Relaxed structures from a DFT study of tris(N,N'-diisopropylformamidinato)yttrium adsorbed on bare Cu(111)

They can include metastable forms and reference structures, such as a clean host or a free molecule. Learned potentials proposed many of the starting structures, and made any amorphous part.

A slab (C21Cu108H45N6Y), relaxed in vdW-DF2 with the first 54 atoms held:
181
Lattice="13.7917 0 0 -6.8958 11.9439 0 0 0 31.629" pbc="T T F"
Cu 3.065 0 5.271
Cu 7.662 0 5.271
Cu 12.259 0 5.271
Cu 0.766 1.327 5.271
Cu 5.363 1.327 5.271
Cu 9.961 1.327 5.271
Cu -1.533 2.655 5.271
Cu 3.065 2.655 5.271
Cu 7.662 2.655 5.271
Cu 0.767 3.981 5.271
Cu 5.363 3.981 5.271
Cu 9.961 3.981 5.271
Cu -1.533 5.308 5.271
Cu 3.065 5.308 5.271
Cu 7.662 5.308 5.271
Cu -3.831 6.636 5.271
Cu 0.766 6.636 5.271
Cu 5.363 6.636 5.271
Cu -1.533 7.963 5.271
Cu 3.065 7.963 5.271
Cu 7.662 7.963 5.271
Cu -3.831 9.289 5.271
Cu 0.767 9.289 5.271
Cu 5.363 9.289 5.271
Cu -6.13 10.617 5.271
Cu -1.533 10.617 5.271
Cu 3.065 10.617 5.271
Cu 1.533 0 7.439
Cu 6.13 0 7.439
Cu 10.726 0 7.439
Cu -0.766 1.327 7.439
Cu 3.831 1.327 7.439
Cu 8.428 1.327 7.439
Cu 1.533 2.655 7.439
Cu 6.13 2.655 7.439
Cu 10.726 2.655 7.439
Cu -0.766 3.981 7.439
Cu 3.831 3.981 7.439
Cu 8.428 3.981 7.439
Cu -3.065 5.308 7.439
Cu 1.533 5.308 7.439
Cu 6.13 5.308 7.439
Cu -0.767 6.636 7.439
Cu 3.831 6.636 7.439
Cu 8.428 6.636 7.439
Cu -3.065 7.963 7.439
Cu 1.533 7.963 7.439
Cu 6.13 7.963 7.439
Cu -5.363 9.289 7.439
Cu -0.767 9.289 7.439
Cu 3.831 9.289 7.439
Cu -3.065 10.617 7.439
Cu 1.533 10.617 7.439
Cu 6.13 10.617 7.439
Cu 2.284 1.3 9.59
Cu 6.88 1.3 9.592
Cu 11.474 1.298 9.585
Cu -0.015 2.626 9.59
Cu 4.585 2.627 9.589
Cu 9.176 2.625 9.591
Cu 2.284 3.955 9.589
Cu 6.881 3.953 9.593
Cu 11.471 3.955 9.582
Cu -0.019 5.28 9.583
Cu 4.584 5.28 9.593
Cu 9.176 5.278 9.589
Cu -2.316 6.608 9.591
Cu 2.288 6.608 9.585
Cu 6.881 6.607 9.593
Cu -0.018 7.935 9.588
Cu 4.585 7.932 9.591
Cu 9.177 7.935 9.59
Cu -2.316 9.263 9.592
Cu 2.287 9.26 9.585
Cu 6.88 9.259 9.589
Cu -4.612 10.59 9.588
Cu -0.017 10.593 9.586
Cu 4.581 10.583 9.585
Cu -2.314 11.92 9.587
Cu 2.282 11.915 9.591
Cu 6.882 11.916 9.589
Cu 0.747 1.287 11.741
Cu 3.046 2.617 11.743
Cu 12.225 2.617 11.729
Cu 0.743 3.949 11.745
Cu -1.557 5.257 11.744
Cu 0.752 6.587 11.729
Cu 9.932 6.59 11.745
Cu -1.559 7.92 11.742
Cu 0.75 9.257 11.723
Cu -1.557 10.582 11.744
Cu 7.64 10.569 11.746
Cu -3.851 11.9 11.749
Cu 5.333 11.894 11.726
Cu 5.339 1.287 11.758
Cu 9.932 1.284 11.752
Cu 7.636 2.612 11.76
Cu 5.341 3.939 11.756
Cu 9.934 3.936 11.755
Cu 3.044 5.27 11.755
Cu 7.637 5.266 11.757
Cu 5.342 6.593 11.759
Cu 3.046 7.92 11.75
Cu 7.639 7.919 11.759
Cu -3.86 9.248 11.751
Cu 5.341 9.245 11.755
Cu 3.042 10.574 11.752
Cu 0.741 11.905 11.756
H 0.605 1.527 14.031
H -1.345 7.757 14.027
H 12.528 0.047 14.709
H 0.523 9.239 14.705
H 12.019 1.744 14.759
H 2.403 3.018 14.811
H 4.355 3.884 14.849
H -3.146 6.27 14.806
H 1.031 7.542 14.763
H 10.112 3.371 14.874
H 8.688 5.426 14.872
H 2.926 5.933 14.878
C 0.357 1.447 15.114
C -1.1 7.841 15.11
C 12.682 1.004 15.216
C 0.368 8.284 15.215
H -1.929 9.859 15.168
H -5.707 11.374 15.184
C 1.662 3.432 15.51
H 5.233 5.238 15.546
C -2.408 5.859 15.51
H 2.353 0.689 15.619
H 7.809 4.064 15.554
H -3.097 8.604 15.604
C 1.307 0.383 15.711
N 0.519 2.773 15.732
C 4.381 4.569 15.699
C 8.662 4.73 15.713
N -1.266 6.519 15.733
C -2.051 8.909 15.699
C 9.959 3.895 15.835
C 3.083 5.401 15.833
N 1.876 4.594 16.131
N -2.624 4.701 16.135
H 12.392 0.883 16.263
H 0.654 8.408 16.263
H 4.554 3.987 16.61
H 8.492 5.302 16.631
H 8.985 2.148 16.703
H 4.058 7.144 16.709
H 1.089 0.224 16.77
H -1.836 9.072 16.759
C 9.802 2.834 16.939
C 3.243 6.455 16.945
Y -0.373 4.646 17.007
H 10.716 2.249 17.055
H 2.328 7.036 17.069
H 9.584 3.317 17.897
H 3.466 5.965 17.898
H 13.115 0.922 18.394
H -0.084 8.384 18.39
H 1.819 1.778 18.546
H -2.577 7.509 18.523
N -0.192 3.518 19.124
N -0.559 5.784 19.12
C 13.012 1.14 19.46
C 0.011 8.168 19.456
C 1.641 1.929 19.614
C -2.407 7.363 19.592
H 11.97 1.406 19.654
H 1.052 7.909 19.66
C -0.38 4.652 19.799
C 0.16 2.294 19.862
H -3.06 6.555 19.931
C -0.925 7.008 19.852
H 13.248 0.231 20.019
H 2.296 2.734 19.954
H -0.237 9.076 20.012
H 1.914 1.013 20.145
H -2.689 8.28 20.118
H 0.031 2.48 20.939
H -0.388 4.652 20.903
H -0.803 6.824 20.932

The free adsorbate (C21H45N6Y), relaxed in rev-vdW-DF2:
73
C21H45N6Y
Y 0.001 0.001 0.001
C -2.654 1.431 2.988
C -2.793 0.024 2.404
C -3.968 -0.051 1.423
N -1.562 -0.367 1.739
C -0.989 -1.524 2.047
N 0.066 -1.938 1.356
C 0.772 -3.137 1.774
C 2.144 -2.766 2.346
C 0.912 -4.106 0.598
H -3.578 1.741 3.499
H -1.825 1.476 3.708
H -2.449 2.154 2.183
H -2.992 -0.682 3.239
H -4.91 0.253 1.904
H -3.783 0.616 0.566
H -4.086 -1.074 1.037
H -1.392 -2.144 2.88
H 0.187 -3.641 2.573
H 2.736 -2.234 1.584
H 2.703 -3.662 2.658
H 2.036 -2.1 3.215
H 1.483 -3.632 -0.215
H -0.076 -4.388 0.205
H 1.442 -5.021 0.9
C -0.552 -2.745 -3.189
C -1.696 -1.86 -2.69
C -2.689 -2.667 -1.846
N -1.17 -0.75 -1.914
C -1.538 0.491 -2.21
N -1.155 1.493 -1.428
C -1.447 2.861 -1.821
C -0.153 3.579 -2.222
C -2.154 3.599 -0.682
H -0.935 -3.589 -3.782
H 0.009 -3.153 -2.334
H 0.145 -2.168 -3.813
H -2.237 -1.458 -3.573
H -3.091 -3.521 -2.411
H -2.186 -3.051 -0.944
H -3.528 -2.034 -1.523
H -2.165 0.689 -3.109
H -2.124 2.848 -2.701
H 0.552 3.579 -1.376
H -0.349 4.622 -2.512
H 0.33 3.065 -3.066
H -3.092 3.093 -0.412
H -1.508 3.624 0.209
H -2.385 4.636 -0.966
C 3.406 -1.676 -1.906
C 3.208 -0.162 -1.81
C 2.763 0.421 -3.156
N 2.229 0.153 -0.783
C 2.531 1.034 0.163
N 1.599 1.41 1.03
C 1.961 2.273 2.142
C 1.902 1.488 3.457
C 1.038 3.492 2.188
H 4.147 -1.93 -2.678
H 3.747 -2.087 -0.945
H 2.455 -2.164 -2.17
H 4.18 0.3 -1.536
H 2.659 1.514 -3.09
H 1.783 0.004 -3.438
H 3.485 0.184 -3.952
H 3.561 1.454 0.229
H 3.003 2.63 1.998
H 2.596 0.636 3.432
H 0.885 1.093 3.611
H 2.161 2.126 4.315
H 1.302 4.157 3.023
H -0.006 3.169 2.324
H 1.1 4.065 1.252

The free adsorbate (C21H45N6Y), relaxed in vdW-DF2:
73
C21H45N6Y
Y 0.001 0 0
C -2.689 1.444 2.998
C -2.833 0.019 2.424
C -4.011 -0.063 1.427
N -1.584 -0.387 1.765
C -1.007 -1.545 2.086
N 0.06 -1.954 1.398
C 0.784 -3.163 1.814
C 2.163 -2.781 2.4
C 0.937 -4.127 0.619
H -3.61 1.761 3.495
H -1.872 1.488 3.722
H -2.472 2.154 2.195
H -3.04 -0.67 3.258
H -4.949 0.239 1.901
H -3.826 0.596 0.573
H -4.125 -1.082 1.05
H -1.407 -2.159 2.911
H 0.206 -3.675 2.6
H 2.755 -2.251 1.648
H 2.717 -3.67 2.713
H 2.045 -2.123 3.264
H 1.498 -3.644 -0.186
H -0.042 -4.415 0.227
H 1.472 -5.033 0.913
C -0.568 -2.773 -3.207
C -1.728 -1.882 -2.717
C -2.73 -2.692 -1.862
N -1.202 -0.751 -1.94
C -1.566 0.495 -2.247
N -1.172 1.501 -1.464
C -1.454 2.889 -1.854
C -0.146 3.601 -2.268
C -2.148 3.633 -0.693
H -0.943 -3.619 -3.788
H -0.008 -3.166 -2.353
H 0.121 -2.201 -3.833
H -2.263 -1.494 -3.599
H -3.129 -3.541 -2.424
H -2.233 -3.074 -0.965
H -3.564 -2.062 -1.545
H -2.185 0.692 -3.139
H -2.135 2.888 -2.72
H 0.562 3.6 -1.434
H -0.337 4.637 -2.558
H 0.322 3.085 -3.11
H -3.085 3.141 -0.424
H -1.502 3.643 0.189
H -2.367 4.669 -0.968
C 3.422 -1.674 -1.945
C 3.24 -0.145 -1.842
C 2.787 0.454 -3.192
N 2.262 0.176 -0.793
C 2.573 1.052 0.163
N 1.637 1.419 1.04
C 1.992 2.283 2.174
C 1.941 1.477 3.492
C 1.043 3.499 2.229
H 4.148 -1.93 -2.72
H 3.769 -2.087 -0.995
H 2.47 -2.151 -2.198
H 4.212 0.301 -1.576
H 2.69 1.54 -3.118
H 1.812 0.046 -3.475
H 3.503 0.222 -3.986
H 3.593 1.468 0.229
H 3.02 2.653 2.037
H 2.638 0.637 3.456
H 0.934 1.077 3.648
H 2.199 2.106 4.348
H 1.294 4.154 3.067
H 0.009 3.165 2.355
H 1.104 4.079 1.306
